Relaxed structures from a DFT study of NH2 adsorbed on bare Cu2O(111)

They can include metastable forms and reference structures, such as a clean host or a free molecule. Learned potentials proposed many of the starting structures, and made any amorphous part.

A slab (Cu64H2NO32, net moment 1 μB), relaxed in r2SCAN+rVV10 with the first 48 atoms held:
99
Lattice="11.9648 0 0 -5.9824 10.3618 0 0 0 26" pbc="T T F"
O 3.5 1.739 5
O 9.482 1.739 5
O 0.509 6.92 5
O 6.491 6.92 5
Cu -1.04 2.603 5.627
Cu 4.942 2.603 5.627
Cu -4.031 7.784 5.627
Cu 1.951 7.784 5.627
Cu 3.378 0.077 5.687
Cu 9.361 0.077 5.687
Cu 2.124 2.662 5.716
Cu 8.107 2.662 5.716
Cu 0.387 5.258 5.687
Cu 6.369 5.258 5.687
Cu -0.867 7.843 5.716
Cu 5.116 7.843 5.716
O 0.505 3.472 6.111
O 6.487 3.472 6.111
O -2.486 8.653 6.111
O 3.496 8.653 6.111
Cu -2.011 4.684 6.224
Cu 3.971 4.684 6.224
Cu -5.002 9.865 6.224
Cu 0.98 9.865 6.224
O -0.15 0.395 7.472
O 5.833 0.395 7.472
O -3.141 5.576 7.472
O 2.841 5.576 7.472
Cu 0.05 3.676 7.914
Cu 6.032 3.676 7.914
Cu -2.941 8.857 7.914
Cu 3.041 8.857 7.914
Cu 1.334 1.229 8.211
Cu 4.325 1.218 8.158
Cu 7.316 1.229 8.211
Cu 10.307 1.218 8.158
Cu -1.658 6.41 8.211
Cu 1.334 6.399 8.158
Cu 4.325 6.41 8.211
Cu 7.316 6.399 8.158
Cu 2.772 3.872 8.253
Cu 8.754 3.872 8.253
Cu -0.219 9.053 8.253
Cu 5.763 9.053 8.253
O 2.842 2.11 8.836
O 8.824 2.11 8.836
O -0.149 7.291 8.836
O 5.833 7.291 8.836
O 5.718 3.742 9.735
O -3.282 8.964 9.733
O 2.76 8.988 9.732
O -0.219 3.768 9.753
Cu -1.723 4.694 10.321
Cu 7.207 4.681 10.316
Cu 1.236 9.886 10.278
Cu 4.286 9.914 10.266
Cu 5.747 2.019 10.433
Cu 4.245 4.618 10.43
Cu 1.287 4.656 10.377
Cu -3.254 7.237 10.417
Cu 2.781 7.265 10.406
Cu -1.784 9.834 10.4
Cu -4.739 9.864 10.445
Cu -0.222 2.065 10.485
Cu 8.735 1.745 10.655
Cu 2.743 1.946 10.662
Cu -0.281 7.027 10.666
Cu 5.762 7.051 10.668
O 8.717 5.498 11.03
O 5.716 0.289 11.085
O 2.771 5.54 11.077
O 11.721 0.35 11.162
Cu 8.736 4.046 12.269
O 8.688 1.07 12.413
Cu 0.072 9.293 12.365
Cu 5.275 9.379 12.439
O 2.713 1.792 12.492
O -0.443 6.583 12.475
O 5.769 6.673 12.495
Cu 4.391 2.541 12.732
Cu 2.563 4.925 12.804
Cu 5.934 4.865 12.817
Cu -1.851 7.728 12.795
Cu 7.213 7.778 12.807
Cu -3.259 10.34 12.756
Cu 7.303 2.196 12.873
Cu 10.081 2.152 12.947
Cu -0.68 4.79 12.866
Cu 2.673 9.663 12.957
Cu 1.17 2.654 13.139
Cu 1.151 7.308 13.058
Cu 4.168 7.375 13.058
O 5.925 3.18 13.445
O -3.284 8.653 13.372
O -0.547 3.14 13.595
O 2.644 8.038 13.754
N 2.117 3.964 14.316
H 2.883 3.569 14.854
H 1.45 4.367 14.967

A slab (Cu64H2NO32, net moment 1 μB), relaxed in r2SCAN+rVV10 with the first 48 atoms held:
99
Lattice="11.9648 0 0 -5.9824 10.3618 0 0 0 26" pbc="T T F"
O 3.5 1.739 5
O 9.482 1.739 5
O 0.509 6.92 5
O 6.491 6.92 5
Cu -1.04 2.603 5.627
Cu 4.942 2.603 5.627
Cu -4.031 7.784 5.627
Cu 1.951 7.784 5.627
Cu 3.378 0.077 5.687
Cu 9.361 0.077 5.687
Cu 2.124 2.662 5.716
Cu 8.107 2.662 5.716
Cu 0.387 5.258 5.687
Cu 6.369 5.258 5.687
Cu -0.867 7.843 5.716
Cu 5.116 7.843 5.716
O 0.505 3.472 6.111
O 6.487 3.472 6.111
O -2.486 8.653 6.111
O 3.496 8.653 6.111
Cu -2.011 4.684 6.224
Cu 3.971 4.684 6.224
Cu -5.002 9.865 6.224
Cu 0.98 9.865 6.224
O -0.15 0.395 7.472
O 5.833 0.395 7.472
O -3.141 5.576 7.472
O 2.841 5.576 7.472
Cu 0.05 3.676 7.914
Cu 6.032 3.676 7.914
Cu -2.941 8.857 7.914
Cu 3.041 8.857 7.914
Cu 1.334 1.229 8.211
Cu 4.325 1.218 8.158
Cu 7.316 1.229 8.211
Cu 10.307 1.218 8.158
Cu -1.658 6.41 8.211
Cu 1.334 6.399 8.158
Cu 4.325 6.41 8.211
Cu 7.316 6.399 8.158
Cu 2.772 3.872 8.253
Cu 8.754 3.872 8.253
Cu -0.219 9.053 8.253
Cu 5.763 9.053 8.253
O 2.842 2.11 8.836
O 8.824 2.11 8.836
O -0.149 7.291 8.836
O 5.833 7.291 8.836
O -0.224 3.809 9.733
O 5.692 3.777 9.733
O -3.257 8.921 9.735
O 2.775 8.947 9.753
Cu -1.751 4.702 10.278
Cu 1.304 4.735 10.266
Cu -1.769 9.857 10.324
Cu 1.269 9.877 10.312
Cu -0.209 2.086 10.408
Cu 5.719 2.05 10.419
Cu 7.19 4.65 10.395
Cu 4.236 4.676 10.45
Cu -3.224 7.197 10.432
Cu -4.728 9.801 10.434
Cu 4.28 9.837 10.376
Cu 2.773 7.244 10.488
Cu 8.69 1.837 10.667
Cu 2.763 1.876 10.667
Cu -0.24 6.925 10.656
Cu 5.742 7.119 10.661
O 5.724 0.311 11.032
O 11.743 0.361 11.078
O 8.709 5.465 11.079
O 2.755 5.531 11.169
Cu 9.024 4.093 12.35
Cu -0.198 9.212 12.259
O -0.3 6.248 12.414
O 8.524 1.367 12.471
O 2.755 1.524 12.496
Cu 2.258 4.218 12.459
O 5.724 6.956 12.489
Cu 7.392 7.724 12.728
Cu 7.122 2.52 12.797
Cu 4.214 2.61 12.806
Cu 5.732 5.143 12.757
Cu -3.069 10.076 12.806
Cu 5.556 10.095 12.802
Cu -1.674 7.392 12.863
Cu 2.317 9.934 12.862
Cu -0.338 4.482 12.963
Cu 1.108 7.309 12.952
Cu 10.104 2.113 13.06
Cu 1.15 2.21 13.064
Cu 4.174 7.809 13.133
O 5.697 3.457 13.375
O -3.045 8.389 13.429
O 2.456 8.286 13.594
O -0.379 2.858 13.763
N 5.122 9.12 14.309
H 5.894 8.724 14.836
H 4.459 9.514 14.97
